Relaxed structures from a DFT study of dichloro(tetramethylethylenediamine)cobalt adsorbed on α-cristobalite SiO2(101) with 4.9 single silanols per nm²

They can include metastable forms and reference structures, such as a clean host or a free molecule. Learned potentials proposed many of the starting structures, and made any amorphous part.

A slab (C6Cl2CoH32N2O64Si32, net moment 3 μB), relaxed in r2SCAN+rVV10 with the first 40 atoms held:
139
Lattice="12.8567 0 0 -2.0524 12.6918 0 0 0 29" pbc="T T F"
H 7.08 2.814 5
H 3.353 5.987 5
H -0.375 9.16 5
H 8.755 12.333 5
H 1.73 0.184 5.474
H 10.859 3.357 5.474
H 7.132 6.53 5.474
H 3.405 9.703 5.474
O 5.86 1.102 6.332
O 2.133 4.275 6.332
O 11.262 7.448 6.332
O 7.535 10.621 6.332
Si 6.589 2.542 6.355
Si 2.862 5.715 6.355
Si -0.866 8.888 6.355
Si 8.264 12.061 6.355
Si 2.254 0.294 6.843
O 9.267 0.518 6.773
Si 11.383 3.467 6.843
O 5.539 3.691 6.773
Si 7.656 6.64 6.843
O 1.812 6.864 6.773
Si 3.929 9.813 6.843
O 10.941 10.037 6.773
O 0 2.816 6.898
O 9.129 5.989 6.898
O 5.402 9.162 6.898
O 1.675 12.335 6.898
Si 5.232 0.017 7.345
O 2.383 1.84 7.29
Si 1.505 3.19 7.345
O 11.512 5.013 7.29
Si 10.634 6.363 7.345
O 7.785 8.186 7.29
Si 6.907 9.536 7.345
O 4.058 11.358 7.29
O 7.806 2.577 7.414
O 4.078 5.75 7.414
O 0.351 8.923 7.414
O 9.48 12.096 7.414
Si 9.099 1.719 7.84
Si 10.776 11.237 7.847
O 10.409 2.666 7.867
Si 5.38 4.891 7.855
O 6.68 5.849 7.863
Si 1.65 8.065 7.858
O 2.954 9.018 7.864
O -0.775 12.19 7.866
O 5.287 0.635 8.832
O 1.545 3.829 8.832
O 10.669 7.007 8.822
O 6.926 10.171 8.83
O 8.831 1.132 9.316
O 10.555 10.651 9.336
O 5.222 4.307 9.355
O 1.452 7.516 9.366
O 0.175 2.108 10.221
O 9.271 5.29 10.223
Si 4.668 0.367 10.291
Si 0.927 3.541 10.293
Si 10.036 6.717 10.271
O 5.549 8.475 10.274
Si 6.307 9.903 10.294
O 1.82 11.648 10.275
O 3.648 1.566 10.637
O -0.107 4.713 10.695
O 9.007 7.901 10.652
O 5.282 11.088 10.681
O 10.895 0.625 10.842
Si 9.431 1.302 10.803
Si 11.096 10.824 10.849
Si 5.723 4.498 10.887
Si 1.963 7.68 10.898
O -0.287 10.195 10.993
O 7.202 3.889 11.12
O 3.441 7.061 11.063
O 9.592 2.857 11.207
Si 12.393 1.05 11.263
O 5.824 6.059 11.279
O -1.635 12.384 11.261
O 5.832 0.377 11.412
O 2.087 3.524 11.422
Si 8.759 4.236 11.35
O 11.207 6.728 11.381
Si 4.976 7.431 11.381
O 2.064 9.229 11.352
O 7.498 9.927 11.39
Si 1.23 10.609 11.375
O 8.449 0.543 11.835
Si 3.429 2.686 11.783
O 4.684 3.705 11.839
Si -0.338 5.879 11.8
Si 8.801 9.054 11.769
O 10.083 10.042 11.842
Si 5.117 12.245 11.809
O 0.947 6.857 11.853
O 12.281 1.675 12.742
O 9.009 4.887 12.825
O 5.088 8.083 12.863
O 1.371 11.252 12.861
H 1.276 12.207 12.97
H 9.933 4.912 13.117
O 3.231 1.867 13.171
O -0.748 5.267 13.245
H 5.973 8.227 13.217
O 8.485 8.388 13.222
H 0.125 2.112 13.261
O 5.023 11.643 13.309
H 8.797 7.489 13.369
H 4.326 11.004 13.485
H -0.16 4.687 13.754
H 10.91 0.183 13.943
H 2.685 2.259 13.871
H 10.47 2.429 13.86
H -1.764 12.438 13.883
H 8.822 2.048 14.419
C 9.834 2.325 14.736
H -1.15 10.957 14.655
C -1.317 12.032 14.787
H 7.43 12.257 14.779
C 8.431 12.68 14.927
Cl 0.854 2.996 15.018
H -0.359 12.523 14.956
H 9.384 10.761 15.157
H 9.79 3.272 15.273
N 10.397 1.296 15.633
C 9.306 11.71 15.702
N 10.66 12.281 15.946
Co 12.357 1.627 16.246
H 8.518 0.883 16.517
H 8.863 11.491 16.674
C 9.526 1.188 16.822
H -1.502 10.583 17.014
C -1.592 11.667 17.143
H 9.487 2.155 17.319
H -0.602 12.094 17.298
H 9.929 0.472 17.534
H 10.656 11.893 18.017
Cl 12.425 2.15 18.352

A slab (C6Cl2CoH32N2O64Si32, net moment 3 μB), relaxed in r2SCAN+rVV10 with the first 40 atoms held:
139
Lattice="12.8567 0 0 -2.0524 12.6918 0 0 0 29" pbc="T T F"
H 7.08 2.814 5
H 3.353 5.987 5
H -0.375 9.16 5
H 8.755 12.333 5
H 1.73 0.184 5.474
H 10.859 3.357 5.474
H 7.132 6.53 5.474
H 3.405 9.703 5.474
O 5.86 1.102 6.332
O 2.133 4.275 6.332
O 11.262 7.448 6.332
O 7.535 10.621 6.332
Si 6.589 2.542 6.355
Si 2.862 5.715 6.355
Si -0.866 8.888 6.355
Si 8.264 12.061 6.355
Si 2.254 0.294 6.843
O 9.267 0.518 6.773
Si 11.383 3.467 6.843
O 5.539 3.691 6.773
Si 7.656 6.64 6.843
O 1.812 6.864 6.773
Si 3.929 9.813 6.843
O 10.941 10.037 6.773
O 0 2.816 6.898
O 9.129 5.989 6.898
O 5.402 9.162 6.898
O 1.675 12.335 6.898
Si 5.232 0.017 7.345
O 2.383 1.84 7.29
Si 1.505 3.19 7.345
O 11.512 5.013 7.29
Si 10.634 6.363 7.345
O 7.785 8.186 7.29
Si 6.907 9.536 7.345
O 4.058 11.358 7.29
O 7.806 2.577 7.414
O 4.078 5.75 7.414
O 0.351 8.923 7.414
O 9.48 12.096 7.414
Si 9.104 1.72 7.848
Si 5.374 4.891 7.849
Si 10.776 11.237 7.844
O 10.41 2.671 7.865
O 6.68 5.842 7.864
Si 1.651 8.067 7.855
O 2.954 9.021 7.862
O -0.776 12.19 7.867
O 5.298 0.633 8.83
O 1.527 3.807 8.842
O 10.687 6.991 8.829
O 6.926 10.168 8.832
O 8.904 1.148 9.345
O 5.136 4.313 9.336
O 10.542 10.647 9.329
O 1.466 7.521 9.361
O 9.2 5.329 10.204
Si 4.638 0.384 10.274
O 0.113 2.145 10.292
Si 0.901 3.566 10.309
Si 10.03 6.717 10.273
O 5.527 8.49 10.277
Si 6.295 9.914 10.293
O 1.755 11.686 10.253
O 3.64 1.613 10.577
O 9.015 7.929 10.611
O -0.109 4.762 10.683
O 5.282 11.114 10.663
Si 11.077 10.822 10.841
Si 9.404 1.362 10.867
Si 5.67 4.496 10.852
Si 1.956 7.718 10.895
O 7.139 3.844 10.981
O -0.308 10.193 10.995
O 10.868 0.704 11.068
O 3.426 7.085 11.099
O 5.807 6.055 11.247
O -1.662 12.385 11.246
O 9.535 2.923 11.253
Si 8.658 4.279 11.313
O 2.073 9.277 11.317
O 5.777 0.362 11.419
Si 12.408 1.07 11.354
O 2.06 3.521 11.439
O 11.169 6.694 11.415
Si 4.972 7.433 11.382
O 7.48 9.925 11.399
Si 1.205 10.636 11.363
O 8.377 0.592 11.843
Si 3.413 2.688 11.761
O 4.652 3.723 11.844
Si -0.328 5.904 11.824
O 0.908 6.943 11.84
Si 8.79 9.047 11.752
O 10.059 10.052 11.839
Si 5.08 12.255 11.801
O 8.797 5.028 12.751
O 1.338 11.276 12.849
O 12.524 1.645 12.881
O 5.133 8.067 12.87
H 1.267 12.233 12.965
O 3.237 1.794 13.104
H 0.503 2.049 13.16
H 6.035 8.197 13.188
O 8.493 8.334 13.188
O -0.415 5.293 13.31
H 8.759 7.409 13.263
O 5 11.618 13.289
H 8.624 12.419 13.284
H 4.342 10.932 13.432
H 9.129 4.479 13.479
H 11.783 4.629 13.552
H -1.901 11.934 13.704
H 2.771 2.131 13.888
H 8.14 11.019 14.268
C 8.377 12.089 14.288
H 7.502 12.646 14.622
Cl 10.282 3.077 14.681
H 10.507 10.522 14.683
C 10.709 11.598 14.707
N 9.526 12.34 15.19
Co 11.93 1.706 15.334
Cl 1.204 2.395 15.42
H -1.3 11.804 15.36
H 8.54 11.009 16.525
C 9.185 11.894 16.565
H 9.625 0.599 16.86
H 10.108 11.594 17.062
C 10.559 0.31 17.346
N 11.414 1.515 17.398
H 9.762 2.811 17.356
H 0.394 0.532 17.793
H 11.27 3.542 17.908
C 10.654 2.645 17.953
C 12.609 1.294 18.229
H 0.326 2.216 18.266
H 8.264 12.654 18.36
H 10.378 2.446 18.997
H 12.32 0.995 19.245

A slab (C6Cl2CoH32N2O64Si32, net moment 3 μB), relaxed in r2SCAN+rVV10 with the first 40 atoms held:
139
Lattice="12.8567 0 0 -2.0524 12.6918 0 0 0 29" pbc="T T F"
H 7.08 2.814 5
H 3.353 5.987 5
H -0.375 9.16 5
H 8.755 12.333 5
H 1.73 0.184 5.474
H 10.859 3.357 5.474
H 7.132 6.53 5.474
H 3.405 9.703 5.474
O 5.86 1.102 6.332
O 2.133 4.275 6.332
O 11.262 7.448 6.332
O 7.535 10.621 6.332
Si 6.589 2.542 6.355
Si 2.862 5.715 6.355
Si -0.866 8.888 6.355
Si 8.264 12.061 6.355
Si 2.254 0.294 6.843
O 9.267 0.518 6.773
Si 11.383 3.467 6.843
O 5.539 3.691 6.773
Si 7.656 6.64 6.843
O 1.812 6.864 6.773
Si 3.929 9.813 6.843
O 10.941 10.037 6.773
O 0 2.816 6.898
O 9.129 5.989 6.898
O 5.402 9.162 6.898
O 1.675 12.335 6.898
Si 5.232 0.017 7.345
O 2.383 1.84 7.29
Si 1.505 3.19 7.345
O 11.512 5.013 7.29
Si 10.634 6.363 7.345
O 7.785 8.186 7.29
Si 6.907 9.536 7.345
O 4.058 11.358 7.29
O 7.806 2.577 7.414
O 4.078 5.75 7.414
O 0.351 8.923 7.414
O 9.48 12.096 7.414
Si 10.776 11.236 7.847
Si 9.108 1.72 7.852
O 10.408 2.676 7.865
Si 5.378 4.896 7.86
O 6.684 5.845 7.863
Si 1.646 8.065 7.852
O 2.954 9.015 7.865
O -0.775 12.189 7.865
O 1.528 3.833 8.82
O 10.66 7.003 8.823
O 6.992 10.163 8.824
O 5.231 0.615 8.851
O 1.409 7.5 9.345
O 10.536 10.651 9.329
O 8.937 1.15 9.358
O 5.189 4.376 9.382
O 0.101 2.14 10.235
O 9.238 5.309 10.236
O 5.518 8.465 10.178
Si 6.315 9.874 10.25
Si 4.603 0.37 10.321
Si 0.869 3.566 10.261
Si 10.002 6.739 10.266
O 1.75 11.66 10.339
O 5.285 11.088 10.54
O -0.167 4.755 10.606
O 8.967 7.928 10.612
O 3.636 1.602 10.702
Si 11.061 10.836 10.847
Si 9.418 1.349 10.892
Si 5.655 4.574 10.925
Si 1.908 7.681 10.874
O 3.387 7.049 11.02
O -0.344 10.161 10.996
O 7.132 3.966 11.148
O 10.891 0.755 11.16
O -1.644 12.399 11.224
O 9.484 2.905 11.308
Si 4.9 7.504 11.331
O 2.037 9.231 11.305
O 5.796 0.324 11.424
Si 12.456 1.092 11.373
O 2.034 3.592 11.375
Si 8.684 4.306 11.388
O 5.748 6.128 11.376
O 11.164 6.76 11.388
O 7.433 9.879 11.417
Si 1.157 10.589 11.414
Si -0.385 5.884 11.749
Si 5.088 12.183 11.707
O 8.377 0.522 11.826
Si 3.356 2.763 11.803
O 0.897 6.862 11.837
Si 8.784 9.047 11.774
O 10.009 10.097 11.824
O 4.622 3.766 11.868
O 5.053 8.415 12.671
O -0.149 1.749 12.844
O 8.9 5.01 12.843
H 4.983 10.332 12.935
O 1.106 11.19 12.903
O 4.989 11.3 13.101
H 0.767 1.723 13.16
O 2.948 2.151 13.245
H 9.816 5.062 13.15
O -0.747 5.165 13.166
H 8.462 7.404 13.244
O 8.662 8.346 13.228
H -0.356 4.3 13.332
H 1.842 11.614 13.368
H 4.586 8.284 13.516
H 3.59 1.608 13.733
H 7.247 12.52 13.924
H 7.044 10.156 14.23
Cl 5.06 0.385 14.772
C 9.341 0.015 14.994
H 8.834 0.957 15.207
Co 4.564 11.472 15.208
H 10.392 0.092 15.297
C 7.237 10.325 15.286
Cl 3.941 9.285 15.363
H 8.32 10.358 15.444
N 6.62 11.603 15.71
H 6.805 9.5 15.847
H 7.06 1.108 17.207
C 6.773 11.777 17.174
H 8.91 0.152 17.382
N 4.339 11.795 17.401
H 5.338 0.908 17.457
H 7.702 11.307 17.514
H 2.272 11.502 17.505
C 6.313 0.53 17.749
H 5.515 10.117 17.727
H 3.238 10.048 17.781
C 5.582 11.193 17.904
C 3.173 11.114 17.979
H 6.456 0.672 18.829
H 5.691 11.356 18.988
H 3.12 11.291 19.062

A slab (C6Cl2CoH32N2O64Si32, net moment 3 μB), relaxed in r2SCAN+rVV10 with the first 40 atoms held:
139
Lattice="12.8567 0 0 -2.0524 12.6918 0 0 0 29" pbc="T T F"
H 7.08 2.814 5
H 3.353 5.987 5
H -0.375 9.16 5
H 8.755 12.333 5
H 1.73 0.184 5.474
H 10.859 3.357 5.474
H 7.132 6.53 5.474
H 3.405 9.703 5.474
O 5.86 1.102 6.332
O 2.133 4.275 6.332
O 11.262 7.448 6.332
O 7.535 10.621 6.332
Si 6.589 2.542 6.355
Si 2.862 5.715 6.355
Si -0.866 8.888 6.355
Si 8.264 12.061 6.355
Si 2.254 0.294 6.843
O 9.267 0.518 6.773
Si 11.383 3.467 6.843
O 5.539 3.691 6.773
Si 7.656 6.64 6.843
O 1.812 6.864 6.773
Si 3.929 9.813 6.843
O 10.941 10.037 6.773
O 0 2.816 6.898
O 9.129 5.989 6.898
O 5.402 9.162 6.898
O 1.675 12.335 6.898
Si 5.232 0.017 7.345
O 2.383 1.84 7.29
Si 1.505 3.19 7.345
O 11.512 5.013 7.29
Si 10.634 6.363 7.345
O 7.785 8.186 7.29
Si 6.907 9.536 7.345
O 4.058 11.358 7.29
O 7.806 2.577 7.414
O 4.078 5.75 7.414
O 0.351 8.923 7.414
O 9.48 12.096 7.414
Si 9.102 1.718 7.849
Si 5.38 4.891 7.85
Si 1.652 8.068 7.85
O 10.408 2.671 7.865
O 6.679 5.85 7.864
O 2.954 9.021 7.864
Si 10.778 11.239 7.853
O -0.774 12.191 7.863
O 5.282 0.647 8.822
O 1.506 3.811 8.839
O 10.667 7.002 8.824
O 6.915 10.181 8.825
O 8.875 1.141 9.337
O 5.204 4.305 9.346
O 1.472 7.505 9.354
O 10.574 10.672 9.352
O 9.222 5.327 10.236
Si 4.62 0.421 10.267
O 0.12 2.15 10.333
Si 0.883 3.575 10.31
Si 10.002 6.746 10.265
O 5.481 8.538 10.272
Si 6.269 9.957 10.284
O 1.742 11.718 10.269
O 3.622 1.656 10.557
O 8.977 7.946 10.6
O 5.261 11.161 10.645
O -0.123 4.783 10.676
Si 9.411 1.334 10.852
Si 5.7 4.527 10.871
Si 1.953 7.718 10.883
Si 11.075 10.854 10.882
O 10.872 0.673 10.995
O 7.167 3.911 11.13
O 3.417 7.083 11.134
O -0.305 10.229 11.066
O 9.558 2.9 11.225
O 5.806 6.097 11.228
O 2.076 9.279 11.284
O -1.657 12.409 11.304
O 5.77 0.437 11.396
Si 12.379 1.078 11.399
O 2.069 3.597 11.413
Si 8.721 4.27 11.364
O 11.155 6.759 11.396
Si 4.965 7.468 11.372
O 7.449 9.948 11.39
Si 1.224 10.647 11.373
Si 3.4 2.734 11.736
Si 8.759 9.073 11.745
O 8.379 0.591 11.845
O 4.648 3.767 11.843
Si -0.365 5.937 11.791
O 0.901 6.946 11.836
O 10.043 10.051 11.836
Si 5.052 12.296 11.794
O 8.943 4.933 12.84
O 12.349 1.688 12.895
O 5.148 8.07 12.873
O 1.484 11.245 12.866
H 1.251 12.167 13.038
O 3.219 1.865 13.098
H 6.04 8.355 13.112
H 9.839 4.863 13.197
O 8.409 8.35 13.164
O -0.7 5.331 13.255
H 8.762 7.463 13.297
O 4.866 11.649 13.265
H 0.288 1.976 13.352
H 3.99 11.291 13.444
H -0.037 4.804 13.732
H 2.793 2.334 13.84
H 2.793 6.425 13.82
H 2.461 8.125 14.221
H 4.789 3.601 14.332
H 4.83 5.844 14.31
H 1.246 6.86 14.543
C 2.31 7.086 14.537
Cl 1.546 3.709 14.906
H 6.359 3.623 15.156
C 5.273 3.593 15.304
C 5.103 6.007 15.354
H 6.177 6.235 15.373
H 4.527 8.078 15.362
H 5.01 2.675 15.83
N 2.854 6.872 15.892
C 4.309 7.166 15.927
N 4.823 4.752 16.095
Co 2.763 4.864 16.414
H 2.279 8.795 16.585
H 1.073 7.503 16.806
C 2.136 7.739 16.843
H 4.583 7.338 16.969
H 6.603 4.803 17.243
C 5.519 4.739 17.397
H 5.274 3.818 17.92
H 2.495 7.548 17.852
H 5.186 5.567 18.018
Cl 2.27 4.589 18.505

A slab (H16O64Si32), relaxed in r2SCAN+rVV10 with the first 40 atoms held:
112
Lattice="12.8567 0 0 -2.0524 12.6918 0 0 0 25" pbc="T T F"
H 7.08 2.814 5
H 3.353 5.987 5
H -0.375 9.16 5
H 8.755 12.333 5
H 1.73 0.184 5.474
H 10.859 3.357 5.474
H 7.132 6.53 5.474
H 3.405 9.703 5.474
O 5.86 1.102 6.332
O 2.133 4.275 6.332
O 11.262 7.448 6.332
O 7.535 10.621 6.332
Si 6.589 2.542 6.355
Si 2.862 5.715 6.355
Si -0.866 8.888 6.355
Si 8.264 12.061 6.355
Si 2.254 0.294 6.843
O 9.267 0.518 6.773
Si 11.383 3.467 6.843
O 5.539 3.691 6.773
Si 7.656 6.64 6.843
O 1.812 6.864 6.773
Si 3.929 9.813 6.843
O 10.941 10.037 6.773
O 0 2.816 6.898
O 9.129 5.989 6.898
O 5.402 9.162 6.898
O 1.675 12.335 6.898
Si 5.232 0.017 7.345
O 2.383 1.84 7.29
Si 1.505 3.19 7.345
O 11.512 5.013 7.29
Si 10.634 6.363 7.345
O 7.785 8.186 7.29
Si 6.907 9.536 7.345
O 4.058 11.358 7.29
O 7.806 2.577 7.414
O 4.078 5.75 7.414
O 0.351 8.923 7.414
O 9.48 12.096 7.414
Si 9.106 1.719 7.849
O 10.409 2.674 7.864
Si 5.379 4.893 7.85
O 6.68 5.848 7.863
Si 1.649 8.065 7.856
O 2.953 9.019 7.864
Si 10.776 11.238 7.851
O -0.774 12.189 7.865
O 5.26 0.635 8.835
O 1.544 3.812 8.834
O 10.671 7.012 8.819
O 6.912 10.176 8.826
O 8.91 1.147 9.344
O 5.199 4.312 9.349
O 10.544 10.681 9.349
O 1.448 7.498 9.356
O 0.118 2.104 10.231
O 9.229 5.325 10.209
Si 4.617 0.379 10.288
Si 0.886 3.529 10.275
Si 10.009 6.745 10.259
O 5.483 8.521 10.273
Si 6.269 9.937 10.285
O 1.76 11.665 10.28
O 3.593 1.59 10.619
O -0.143 4.721 10.626
O 8.985 7.938 10.61
O 5.261 11.145 10.645
Si 9.415 1.354 10.867
Si 5.701 4.535 10.873
Si 1.935 7.671 10.893
Si 11.063 10.832 10.875
O -0.323 10.194 11.012
O 10.88 0.711 11.071
O 7.17 3.916 11.114
O 3.413 7.057 11.089
O 9.561 2.92 11.242
O 5.805 6.097 11.249
O 2.038 9.226 11.32
O -1.653 12.388 11.315
O 5.769 0.399 11.418
Si 12.418 1.077 11.361
O 2.041 3.527 11.414
Si 8.718 4.291 11.353
O 11.175 6.74 11.379
Si 4.946 7.461 11.381
O 7.455 9.943 11.383
Si 1.198 10.601 11.374
Si 3.406 2.729 11.75
O 8.367 0.609 11.836
O 4.655 3.747 11.832
Si -0.374 5.866 11.751
O 0.904 6.851 11.834
Si 8.754 9.061 11.758
O 10.038 10.043 11.843
Si 5.069 12.274 11.8
O -0.274 1.794 12.821
O 8.936 4.984 12.813
O 5.076 8.096 12.867
O 1.383 11.205 12.869
H 1.196 12.137 13.021
O 3.194 1.976 13.188
H 9.84 4.947 13.157
O -0.733 5.154 13.174
H 5.965 8.265 13.202
O 8.407 8.342 13.173
H 0.546 1.616 13.293
H -0.415 4.254 13.305
H 8.704 7.434 13.295
O 4.964 11.636 13.278
H 4.309 10.948 13.426
H 3.814 2.189 13.889

The free adsorbate (C6Cl2CoH16N2, net moment 3 μB), relaxed in r2SCAN+rVV10:
27
C6Cl2CoH16N2
Co 0.823 1.236 0.53
Cl 0.799 1.571 2.685
Cl 1.854 2.414 -0.997
C 1.868 -1.459 1.317
N 1.203 -0.808 0.177
C 2.022 -0.992 -1.034
C -0.155 -1.364 -0.015
C -1.029 -0.412 -0.813
N -1.145 0.898 -0.137
C -1.599 1.925 -1.089
C -2.088 0.831 0.992
H 1.297 -1.271 2.224
H 1.964 -2.539 1.146
H 2.858 -1.026 1.443
H 2.99 -0.52 -0.881
H 1.556 -0.505 -1.886
H 2.157 -2.061 -1.243
H -0.106 -2.34 -0.515
H -0.584 -1.527 0.975
H -2.021 -0.856 -0.972
H -0.588 -0.233 -1.796
H -1.662 2.881 -0.572
H -0.872 2.02 -1.892
H -2.586 1.669 -1.496
H -3.094 0.575 0.634
H -2.108 1.797 1.492
H -1.758 0.097 1.722
